Relaxed structures: Pm-3m YMg(100) on P-6m2 WC(10-10)

5 cells of YMg(100) on 9 of WC(10-10), with [02-1] along [0001]; the film is strained by +2.5% and −0.1% in the plane and −1.3% along its normal. The learned potential PET-MAD placed the film on the substrate, for up to three pairs of terminations. DFT then relaxed up to 6 Å on each side of the interface, with the rest of the substrate held and the rest of the film rigid, and the same atoms of each slab alone.

The interface (45 C, 20 Mg, 45 W and 20 Y atoms), relaxed in r2SCAN+rVV10:
130
Lattice="8.4986 0 0 0 8.7147 0 0 0 40.32" pbc="T T F"
W 2.83 0 7.175
W 5.663 0 7.175
W 8.496 0 7.175
W 2.83 2.904 7.175
W 5.663 2.904 7.175
W 8.496 2.904 7.175
W 2.83 5.809 7.175
W 5.663 5.809 7.175
W 8.496 5.809 7.175
C 1.413 1.452 7.902
C 4.246 1.452 7.902
C 7.079 1.452 7.902
C 1.413 4.357 7.902
C 4.246 4.357 7.902
C 7.079 4.357 7.902
C 1.413 7.262 7.902
C 4.246 7.262 7.902
C 7.079 7.262 7.902
W 2.831 1.452 9.606
W 5.664 1.452 9.606
W 8.497 1.452 9.606
W 2.831 4.357 9.606
W 5.664 4.357 9.606
W 8.497 4.357 9.606
W 2.831 7.262 9.606
W 5.664 7.262 9.606
W 8.497 7.262 9.606
C 1.411 0 10.462
C 4.244 0 10.462
C 7.077 0 10.462
C 1.411 2.905 10.462
C 4.244 2.905 10.462
C 7.077 2.905 10.462
C 1.411 5.81 10.462
C 4.244 5.81 10.462
C 7.077 5.81 10.462
W 0 0 12.136
W 2.833 0 12.136
W 5.666 0 12.136
W 0 2.905 12.136
W 2.833 2.905 12.136
W 5.666 2.905 12.136
W 0 5.81 12.136
W 2.833 5.81 12.136
W 5.666 5.81 12.136
C 1.416 1.452 12.975
C 4.249 1.452 12.975
C 7.082 1.452 12.975
C 1.416 4.357 12.975
C 4.249 4.357 12.975
C 7.082 4.357 12.975
C 1.416 7.262 12.975
C 4.249 7.262 12.975
C 7.082 7.262 12.975
W 8.497 7.26 14.65
W 2.831 1.448 14.654
W 5.667 1.448 14.652
W -0.001 1.455 14.659
W 0 4.35 14.658
W 2.831 4.356 14.651
W 5.667 4.362 14.653
W 2.835 7.258 14.652
W 5.664 7.264 14.659
C 4.245 -0.001 15.49
C 7.073 0.003 15.502
C 1.408 2.899 15.505
C 4.244 2.902 15.47
C 7.095 2.907 15.502
C 1.421 5.804 15.483
C 4.257 5.807 15.488
C 7.074 5.811 15.49
C 1.421 8.707 15.484
W 2.844 2.919 17.148
W 5.653 2.883 17.116
W 8.493 5.832 17.126
W 0.014 8.711 17.128
W 5.652 0.009 17.198
W 8.494 2.903 17.249
W 2.834 5.791 17.167
W 5.681 5.796 17.204
W 2.83 8.7 17.187
C 4.244 7.248 17.82
C 4.203 1.47 17.942
C 1.447 4.329 17.933
C 4.297 4.359 17.919
C 1.412 7.214 17.923
C 1.383 1.41 17.95
C 7.03 1.474 18.012
C 7.136 4.384 18.036
C 7.082 7.305 17.973
Y 7.63 0.116 19.927
Y 5.865 3.442 19.881
Y 0.566 5.214 19.911
Y 2.477 1.783 19.969
Y 4.152 6.999 20.048
Mg 3.26 4.405 21.948
Mg 5.025 0.864 21.968
Mg 8.384 2.649 21.969
Mg 6.669 6.123 21.986
Mg 1.602 7.834 21.966
Y 2.444 1.744 23.739
Y 5.82 3.514 23.731
Y 7.542 0.013 23.758
Y 0.745 5.24 23.756
Y 4.133 6.983 23.776
Mg 4.987 0.885 25.582
Mg 8.386 2.628 25.582
Mg 3.287 4.37 25.582
Mg 6.686 6.114 25.582
Mg 1.587 7.856 25.582
Y 7.536 0.013 27.458
Y 2.437 1.756 27.458
Y 5.837 3.499 27.458
Y 0.737 5.242 27.458
Y 4.137 6.985 27.458
Mg 4.989 0.884 29.301
Mg 8.388 2.627 29.301
Mg 3.289 4.37 29.301
Mg 6.689 6.113 29.301
Mg 1.589 7.856 29.301
Y 7.537 0.011 31.189
Y 2.437 1.754 31.189
Y 5.837 3.497 31.189
Y 0.738 5.239 31.189
Y 4.137 6.982 31.189
Mg 4.989 0.881 33.096
Mg 8.389 2.624 33.096
Mg 3.29 4.367 33.096
Mg 6.689 6.11 33.096
Mg 1.59 7.853 33.096

The strained slab of Pm-3m YMg(100) alone (20 Mg and 20 Y atoms), relaxed in r2SCAN+rVV10:
40
Lattice="8.4986 0 0 0 8.7147 0 0 0 26.88" pbc="T T F"
Y 2.434 1.732 6.982
Y 5.833 3.476 6.981
Y 0.734 5.217 6.982
Y 4.133 6.962 6.982
Y 7.533 8.703 6.98
Mg 4.985 0.861 8.749
Mg 8.382 2.602 8.748
Mg 3.284 4.347 8.749
Mg 6.683 6.09 8.749
Mg 1.582 7.832 8.75
Y 2.434 1.732 10.591
Y 5.833 3.476 10.592
Y 0.733 5.217 10.591
Y 4.133 6.961 10.591
Y 7.533 8.704 10.592
Mg 4.983 0.861 12.449
Mg 8.383 2.604 12.449
Mg 3.283 4.347 12.449
Mg 6.683 6.09 12.449
Mg 1.584 7.832 12.449
Y 2.433 1.732 14.325
Y 5.833 3.475 14.325
Y 0.734 5.218 14.325
Y 4.133 6.961 14.325
Y 7.533 8.704 14.325
Mg 4.985 0.86 16.169
Mg 8.385 2.603 16.169
Mg 3.285 4.346 16.169
Mg 6.685 6.089 16.169
Mg 1.586 7.832 16.169
Y 2.434 1.73 18.056
Y 5.833 3.473 18.056
Y 0.734 5.215 18.056
Y 4.133 6.958 18.056
Y 7.533 8.701 18.056
Mg 4.986 0.857 19.963
Mg 8.385 2.6 19.963
Mg 3.286 4.343 19.963
Mg 6.686 6.086 19.963
Mg 1.586 7.829 19.963

The interface (45 C, 20 Mg, 45 W and 20 Y atoms), relaxed in r2SCAN+rVV10:
130
Lattice="8.4986 0 0 0 8.7147 0 0 0 40.32" pbc="T T F"
W 2.83 0 7.362
W 5.663 0 7.362
W 8.496 0 7.362
W 2.83 2.904 7.362
W 5.663 2.904 7.362
W 8.496 2.904 7.362
W 2.83 5.809 7.362
W 5.663 5.809 7.362
W 8.496 5.809 7.362
C 1.413 1.452 8.088
C 4.246 1.452 8.088
C 7.079 1.452 8.088
C 1.413 4.357 8.088
C 4.246 4.357 8.088
C 7.079 4.357 8.088
C 1.413 7.262 8.088
C 4.246 7.262 8.088
C 7.079 7.262 8.088
W 2.831 1.452 9.793
W 5.664 1.452 9.793
W 8.497 1.452 9.793
W 2.831 4.357 9.793
W 5.664 4.357 9.793
W 8.497 4.357 9.793
W 2.831 7.262 9.793
W 5.664 7.262 9.793
W 8.497 7.262 9.793
C 1.411 0 10.649
C 4.244 0 10.649
C 7.077 0 10.649
C 1.411 2.905 10.649
C 4.244 2.905 10.649
C 7.077 2.905 10.649
C 1.411 5.81 10.649
C 4.244 5.81 10.649
C 7.077 5.81 10.649
W 0 0 12.323
W 2.833 0 12.323
W 5.666 0 12.323
W 0 2.905 12.323
W 2.833 2.905 12.323
W 5.666 2.905 12.323
W 0 5.81 12.323
W 2.833 5.81 12.323
W 5.666 5.81 12.323
C 1.416 1.452 13.162
C 4.249 1.452 13.162
C 7.082 1.452 13.162
C 1.416 4.357 13.162
C 4.249 4.357 13.162
C 7.082 4.357 13.162
C 1.416 7.262 13.162
C 4.249 7.262 13.162
C 7.082 7.262 13.162
W 2.833 1.447 14.836
W 0 1.451 14.838
W 5.667 1.454 14.838
W 2.832 4.363 14.836
W 5.666 4.359 14.838
W 8.497 4.356 14.838
W 0.001 7.262 14.843
W 2.833 7.262 14.85
W 5.665 7.263 14.842
C 1.42 0.001 15.689
C 4.255 0.003 15.686
C 7.083 0.002 15.667
C 1.405 2.901 15.662
C 4.261 2.909 15.661
C 7.082 2.905 15.667
C 1.411 5.807 15.686
C 4.246 5.809 15.689
C 7.081 5.808 15.667
W 2.833 2.905 17.298
W 2.857 0.011 17.368
W 8.494 0.001 17.354
W 0.005 2.879 17.355
W 5.661 2.931 17.354
W 2.809 5.798 17.369
W 5.671 5.809 17.354
W 8.494 5.814 17.363
W 5.671 8.71 17.363
C 7.082 7.262 17.95
C 7.065 1.454 18.056
C 7.098 4.356 18.053
C 4.249 7.248 18.098
C 1.416 7.277 18.097
C 1.468 1.456 18.18
C 4.242 1.512 18.172
C 1.422 4.297 18.176
C 4.198 4.353 18.178
Mg 5.761 1.639 19.87
Mg 8.394 4.174 19.869
Mg 4.029 5.907 19.901
Mg 1.64 8.615 19.9
Y 2.825 2.908 20.134
Mg 7.08 7.262 20.086
Y 8.005 1.199 21.89
Y 6.158 4.613 21.897
Y 1.17 6.321 21.879
Y 4.492 8.202 21.88
Mg 2.01 0.388 23.609
Mg 5.265 2.057 23.581
Mg 0.4 3.751 23.581
Mg 3.652 5.422 23.61
Mg 7.082 7.264 23.638
Y 7.931 1.162 25.458
Y 2.832 2.905 25.458
Y 6.231 4.648 25.458
Y 1.132 6.391 25.458
Y 4.532 8.134 25.458
Mg 1.982 0.29 27.334
Mg 5.381 2.034 27.334
Mg 0.282 3.776 27.334
Mg 3.682 5.519 27.334
Mg 7.081 7.262 27.334
Y 7.928 1.163 29.202
Y 2.829 2.905 29.202
Y 6.229 4.648 29.202
Y 1.13 6.391 29.202
Y 4.529 8.134 29.202
Mg 1.984 0.293 31.07
Mg 5.383 2.036 31.07
Mg 0.284 3.779 31.07
Mg 3.684 5.521 31.07
Mg 7.083 7.264 31.07
Y 7.932 1.16 32.863
Y 2.832 2.903 32.863
Y 6.232 4.646 32.863
Y 1.133 6.389 32.863
Y 4.532 8.132 32.863

The strained slab of Pm-3m YMg(100) alone (20 Mg and 20 Y atoms), relaxed in r2SCAN+rVV10:
40
Lattice="8.4986 0 0 0 8.7147 0 0 0 26.88" pbc="T T F"
Mg 1.98 0.291 6.885
Mg 5.38 2.034 6.885
Mg 0.281 3.777 6.885
Mg 3.68 5.52 6.885
Mg 7.079 7.263 6.885
Y 7.929 1.163 8.851
Y 2.83 2.906 8.851
Y 6.229 4.649 8.851
Y 1.13 6.392 8.851
Y 4.53 8.135 8.851
Mg 1.98 0.292 10.72
Mg 5.379 2.035 10.72
Mg 0.28 3.778 10.72
Mg 3.679 5.521 10.72
Mg 7.079 7.264 10.72
Y 7.928 1.164 12.556
Y 2.829 2.907 12.556
Y 6.228 4.649 12.556
Y 1.129 6.393 12.556
Y 4.529 8.135 12.556
Mg 1.979 0.292 14.433
Mg 5.379 2.035 14.433
Mg 0.279 3.778 14.433
Mg 3.679 5.521 14.433
Mg 7.078 7.264 14.433
Y 7.926 1.164 16.301
Y 2.827 2.907 16.301
Y 6.226 4.65 16.301
Y 1.127 6.393 16.301
Y 4.526 8.136 16.301
Mg 1.981 0.294 18.169
Mg 5.38 2.037 18.169
Mg 0.281 3.78 18.169
Mg 3.681 5.523 18.169
Mg 7.08 7.266 18.169
Y 7.929 1.162 19.961
Y 2.83 2.904 19.961
Y 6.229 4.647 19.961
Y 1.13 6.39 19.961
Y 4.529 8.133 19.961
